Relaxed crystal structures

Li2MnTiO4 (Imma), relaxed in r2SCAN+U:
{"group": "Imma", "cell": {"a": 5.938, "b": 5.951, "c": 8.7}, "sites": [["Li", "4a", 0, 0, 0], ["Li", "4d", 0.25, 0.25, 0.75], ["Mn", "4b", 0, 0, 0.5], ["Ti", "4c", 0.25, 0.25, 0.25], ["O", "8h", 0, 0.4787, 0.2478], ["O", "8i", 0.251, 0.25, 0.4734]]}

Li2MnTiO4 (P4122), relaxed in r2SCAN+U:
{"group": "P4_122", "cell": {"a": 6.044, "c": 8.409}, "sites": [["Li", "4a", 0, 0.7374, 0], ["Li", "4b", 0.5, 0.7497, 0], ["Mn", "4a", 0, 0.2426, 0], ["Ti", "4b", 0.5, 0.2421, 0], ["O", "8d", 0.2723, 0.0216, 0.0083], ["O", "8d", 0.2674, 0.4901, 0.9838]]}

Li2MnSnO4 (P4122), relaxed in r2SCAN+U:
{"group": "P4_122", "cell": {"a": 6.218, "c": 8.608}, "sites": [["Li", "4a", 0, 0.7552, 0], ["Li", "4b", 0.5, 0.76, 0], ["Mn", "4a", 0, 0.2331, 0], ["Sn", "4b", 0.5, 0.242, 0], ["O", "8d", 0.264, 0.0112, 0.0064], ["O", "8d", 0.2628, 0.484, 0.9911]]}

Li4Mn2TiSnO8 (P2221), relaxed in r2SCAN+U:
{"group": "P222_1", "cell": {"a": 6.122, "b": 6.136, "c": 8.535}, "sites": [["Li", "2c", 0, 0.7375, 0.25], ["Li", "2a", 0.7478, 0, 0], ["Li", "2d", 0.5, 0.7468, 0.25], ["Li", "2b", 0.7545, 0.5, 0], ["Mn", "2c", 0, 0.2401, 0.25], ["Mn", "2a", 0.2385, 0, 0], ["Ti", "2d", 0.5, 0.2288, 0.25], ["Sn", "2b", 0.2489, 0.5, 0], ["O", "4e", 0.2747, 0.0203, 0.2574], ["O", "4e", 0.2674, 0.4854, 0.2407], ["O", "4e", 0.0129, 0.7389, 0.0068], ["O", "4e", 0.4922, 0.7399, 0.9825]]}

Li2MnSnO4 (P41), relaxed in r2SCAN+U:
{"group": "P4_1", "cell": {"a": 6.255, "c": 8.558}, "sites": [["Li", "4a", 0.008, 0.2585, 0], ["Li", "4a", 0.2552, 0.4453, 0.7618], ["Mn", "4a", 0.2682, 0.4936, 0.2414], ["Sn", "4a", 0.0055, 0.2583, 0.4952], ["O", "4a", 0.0121, 0.7605, 0.2384], ["O", "4a", 0.0231, 0.2322, 0.2536], ["O", "4a", 0.2282, 0.5119, 0.9892], ["O", "4a", 0.2414, 0.4856, 0.502]]}

Li2MnTiO4 (P4122), relaxed in r2SCANh:
{"group": "P4_122", "cell": {"a": 6.015, "c": 8.369}, "sites": [["Li", "4a", 0, 0.7366, 0], ["Li", "4b", 0.5, 0.7491, 0], ["Mn", "4a", 0, 0.2421, 0], ["Ti", "4b", 0.5, 0.2415, 0], ["O", "8d", 0.2721, 0.0219, 0.0081], ["O", "8d", 0.267, 0.4901, 0.9838]]}

Li4Mn2TiSnO8 (P4122), relaxed in r2SCAN+U:
{"group": "P4_122", "cell": {"a": 8.749, "c": 8.422}, "sites": [["Li", "8d", 0.6534, 0.8938, 0.6272], ["Li", "4c", 0.1201, 0.1201, 0.375], ["Li", "4c", 0.6371, 0.6371, 0.375], ["Mn", "8d", 0.8846, 0.6202, 0.6216], ["Ti", "4c", 0.8741, 0.8741, 0.375], ["Sn", "4c", 0.3684, 0.3684, 0.375], ["O", "8d", 0.122, 0.6561, 0.6336], ["O", "8d", 0.8905, 0.8813, 0.6091], ["O", "8d", 0.6285, 0.1336, 0.6333], ["O", "8d", 0.3912, 0.3681, 0.6204]]}

Li2MnO2 (Ibca), relaxed in r2SCAN+U:
{"group": "Ibca", "cell": {"a": 9.279, "b": 9.318, "c": 9.542}, "sites": [["Li", "16f", 0.3893, 0.3874, 0.1586], ["Li", "16f", 0.1547, 0.3764, 0.3894], ["Mn", "16f", 0.3896, 0.151, 0.3839], ["O", "8b", 0.25, 0.25, 0.25], ["O", "8c", 0.9671, 0, 0.25], ["O", "8d", 0.25, 0.9731, 0], ["O", "8e", 0, 0.25, 0.9632]]}

Li2MnHfO4 (P41), relaxed in r2SCAN+U:
{"group": "P4_1", "cell": {"a": 6.267, "c": 8.589}, "sites": [["Li", "4a", 0.0143, 0.2463, 0], ["Li", "4a", 0.2589, 0.4458, 0.7666], ["Mn", "4a", 0.2672, 0.493, 0.2456], ["Hf", "4a", 0.0064, 0.2658, 0.4997], ["O", "4a", 0.0101, 0.761, 0.2422], ["O", "4a", 0.0246, 0.2328, 0.2591], ["O", "4a", 0.2299, 0.5092, 0.9948], ["O", "4a", 0.2453, 0.4875, 0.5044]]}

LiMnO2 (I41/amd), relaxed in r2SCANh:
{"group": "I4_1/amd", "origin": 2, "cell": {"a": 5.62, "c": 9.231}, "sites": [["Li", "8c", 0, 0, 0], ["Mn", "8d", 0, 0, 0.5], ["O", "16h", 0, 0.4809, 0.2497]]}
